Relaxed surfaces of Sr16As2Ge3Te7 (P1)

Miller indices refer to the conventional cell with roughly a = 9.7 Å, b = 9.7 Å, c = 9.9 Å, alpha = 90.0°, beta = 90.0°, gamma = 90.0°. A slab's termination, or an adsorbate's site, needn't be the most stable one. Unless it was free, the lattice is the bulk crystal's, which may come from another functional.

A (100) slab (4 As, 6 Ge, 32 Sr and 14 Te atoms), relaxed in r2SCAN+rVV10 with the first 32 atoms held:
56
Lattice="9.6864 0 0 0.0079 9.9281 0 0 0 34.7951" pbc="T T F"
As 1.076 3.589 11.932
Te 3.714 8.617 11.923
Sr 0.657 0.451 12.471
Sr 4.141 2.009 12.54
Te 7.243 1.096 13.258
Sr 7.959 4.387 13.71
Sr 6.652 7.729 13.729
Ge 4.892 4.848 14.363
Ge 9.676 7.351 14.405
Sr 1.821 4.337 14.855
Sr 3.021 7.737 15.004
Te 2.424 1.088 15.497
Sr 9.042 0.278 16.141
Sr 5.492 1.948 16.173
Te 8.643 3.565 16.806
Te 5.954 8.583 16.809
Sr 5.491 5.277 17.396
Sr 9.054 6.853 17.399
Te 2.439 6.145 18.133
Sr 3.022 9.415 18.556
Sr 1.843 2.904 18.702
Ge 4.897 2.356 19.218
As 9.672 9.801 19.173
Sr 7.949 2.854 19.912
Sr 6.646 9.424 19.87
Te 7.26 6.137 20.285
Sr 4.182 5.219 21.045
Sr 0.678 6.655 21.147
As 1.079 3.52 21.627
Te 3.717 8.548 21.618
Sr 0.66 0.382 22.167
Sr 4.143 1.94 22.236
Sr 5.348 4.536 7.867
Te 2.597 6.072 8.421
Sr 2.81 9.295 8.878
Sr 1.852 2.908 9.12
Ge 4.87 1.976 9.38
As 9.679 0.271 9.5
Sr 6.774 9.335 9.971
Te 7.156 6.018 10.271
Sr 7.929 2.745 10.381
Sr 0.548 6.679 11.269
Sr 4.093 5.398 11.437
Te 7.246 1.026 22.833
Sr 8.001 4.223 23.341
Sr 6.629 7.746 23.358
Ge 4.947 4.944 24.176
Ge 9.627 7.059 24.233
Sr 1.742 4.2 24.649
Sr 3.117 7.749 24.851
Te 2.436 1.015 24.999
Sr 5.506 2.157 25.784
Sr 9.055 9.849 25.772
Sr 7.31 6.001 26.443
Te 8.609 3.09 26.477
Te 5.954 8.899 26.49

A (100) slab (4 As, 6 Ge, 32 Sr and 14 Te atoms), relaxed in r2SCAN+rVV10 with the first 31 atoms held:
56
Lattice="9.6864 0 0 0.0079 9.9281 0 0 0 34.2983" pbc="T T F"
Sr 7.946 2.922 12.115
Sr 6.643 9.493 12.073
Te 7.257 6.206 12.488
Sr 4.179 5.288 13.248
Sr 0.676 6.724 13.35
As 1.076 3.589 13.83
Te 3.714 8.617 13.821
Sr 0.657 0.451 14.37
Sr 4.141 2.009 14.439
Te 7.243 1.096 15.157
Sr 7.959 4.387 15.608
Sr 6.652 7.729 15.628
Ge 4.892 4.848 16.262
Ge 9.676 7.351 16.304
Sr 1.821 4.337 16.753
Sr 3.021 7.737 16.903
Te 2.424 1.088 17.396
Sr 9.042 0.278 18.04
Sr 5.492 1.948 18.072
Te 8.643 3.565 18.704
Te 5.954 8.583 18.708
Sr 5.491 5.277 19.294
Sr 9.054 6.853 19.298
Te 2.439 6.145 20.032
Sr 3.022 9.415 20.455
Sr 1.843 2.904 20.601
Ge 4.897 2.356 21.117
As 9.672 9.801 21.072
Sr 7.949 2.854 21.811
Sr 6.646 9.424 21.769
Te 7.26 6.137 22.184
Te 2.383 1.17 7.873
Sr 9.094 0.746 8.548
Sr 5.382 1.703 8.525
Te 8.223 3.831 8.794
Te 6.398 8.54 8.768
Sr 5.49 5.37 9.762
Sr 9.07 6.945 9.776
Te 2.436 6.191 10.373
Sr 2.975 9.387 10.637
Sr 1.891 2.985 10.797
Ge 4.908 2.419 11.418
As 9.671 9.862 11.387
Sr 4.209 5.36 22.924
Sr 0.676 6.479 23.079
As 1.118 3.331 23.547
Te 3.65 8.689 23.564
Sr 0.552 0.276 24.058
Sr 4.202 2.029 24.118
Te 7.214 1.02 24.764
Sr 7.737 4.233 25.502
Sr 6.839 7.732 25.5
Ge 4.769 5.136 25.9
Ge 0.066 6.875 26.01
Sr 1.848 4.303 26.342
Sr 2.951 7.611 26.558

A (010) slab (4 As, 6 Ge, 32 Sr and 14 Te atoms), relaxed in r2SCAN+rVV10 with the first 31 atoms held:
56
Lattice="9.696 0 0 0.0705 9.9278 0 0 0 34.7623" pbc="T T F"
Sr 9.044 0.369 12.444
Sr 5.503 2.073 12.446
Te 2.416 1.214 13.139
Sr 1.866 4.547 13.606
Sr 3.081 7.818 13.57
Ge 4.884 4.965 14.318
Ge 0.06 7.422 14.324
Sr 7.913 4.514 14.917
Sr 6.714 7.852 14.92
Te 7.303 1.212 15.377
Sr 0.662 0.348 16.068
Sr 4.23 2.087 16.076
Te 1.101 3.632 16.684
Te 3.806 8.723 16.673
Sr 4.234 5.429 17.386
Sr 0.751 6.918 17.376
Te 7.336 6.227 18.07
Sr 7.906 2.936 18.479
Sr 6.695 9.519 18.472
Ge 4.909 2.458 19.101
As 9.73 9.902 19.094
Sr 1.96 3.105 19.788
Sr 3.024 9.371 19.775
As 2.462 6.237 20.191
Sr 5.38 5.468 20.934
Sr 9.238 6.873 20.956
Te 8.646 3.635 21.55
Te 6.046 8.711 21.54
Sr 9.046 0.362 22.13
Sr 5.506 2.065 22.132
Te 2.419 1.207 22.825
Sr 4.227 4.83 8.021
Te 7.163 6.142 8.382
Sr 6.916 9.363 8.82
Sr 7.8 2.941 8.855
Ge 4.834 2.029 9.233
As 9.668 0.344 9.458
Sr 2.955 9.246 9.875
Sr 1.894 2.845 10.236
As 2.62 6.039 10.429
Sr 9.415 6.852 10.965
Sr 5.546 5.598 11.385
Te 8.6 3.71 11.866
Te 6.028 8.767 11.868
Sr 1.847 4.463 23.226
Sr 3.107 7.888 23.198
Ge 4.838 5.119 24.141
Ge 0.113 7.242 24.134
Sr 6.625 7.941 24.75
Sr 8.023 4.415 24.751
Te 7.294 1.214 24.891
Sr 0.664 0.108 25.711
Sr 4.224 2.326 25.713
Te 1.132 3.292 26.408
Sr 2.485 6.183 26.358
Te 3.827 9.074 26.398

A (001) slab (4 As, 6 Ge, 32 Sr and 14 Te atoms), relaxed in r2SCAN+rVV10 with the first 34 atoms held:
56
Lattice="9.6864 0 0 -0.0027 9.696 0 0 0 35.2559" pbc="T T F"
Sr 7.949 9.091 11.921
Sr 1.845 0.605 11.963
Te 8.645 2.506 12.611
As 1.078 7.38 12.6
Sr 1.824 4.462 13.368
Sr 7.962 5.608 13.41
Ge 4.894 4.957 13.876
Sr 5.494 1.928 14.327
Sr 4.182 7.974 14.294
Te 2.441 1.197 15.2
Te 7.26 8.741 15.207
Sr 0.678 7.883 15.732
Sr 9.057 1.936 15.902
Ge 9.679 4.933 16.379
Sr 3.024 4.337 16.77
Sr 6.654 5.612 16.753
Te 5.957 2.538 17.628
Te 3.717 7.425 17.628
Sr 3.024 0.797 18.473
Sr 6.646 9.179 18.491
As 9.675 0.183 18.863
Sr 9.052 3.218 19.247
Sr 0.668 6.889 19.394
Te 7.254 6.106 20.044
Te 2.435 3.867 20.052
Sr 5.502 3.197 20.917
Sr 4.151 6.831 20.952
Ge 4.907 0.155 21.347
Sr 7.957 9.161 21.849
Sr 1.853 0.675 21.89
Te 8.653 2.576 22.539
As 1.086 7.451 22.528
Sr 1.832 4.533 23.296
Sr 7.97 5.678 23.338
Te 3.617 7.469 7.709
Sr 2.772 0.702 8.509
Sr 6.535 8.739 8.561
As 9.491 0.054 9.18
Sr 9.003 2.932 9.471
Sr 0.762 6.912 9.487
Te 7.342 5.801 9.945
Te 2.35 3.8 9.97
Sr 4.163 6.769 10.91
Sr 5.39 3.231 11.07
Ge 4.918 0.149 11.259
Ge 4.898 5.053 23.839
Sr 4.253 8.085 24.169
Sr 5.501 1.997 24.395
Te 2.376 1.073 25.241
Te 7.284 8.819 25.204
Sr 0.661 7.931 25.503
Sr 8.97 2.182 26.016
Ge 0.231 5.028 26.019
Sr 3.139 4.028 26.681
Sr 7.001 5.696 26.799
Te 6.054 2.759 27.556
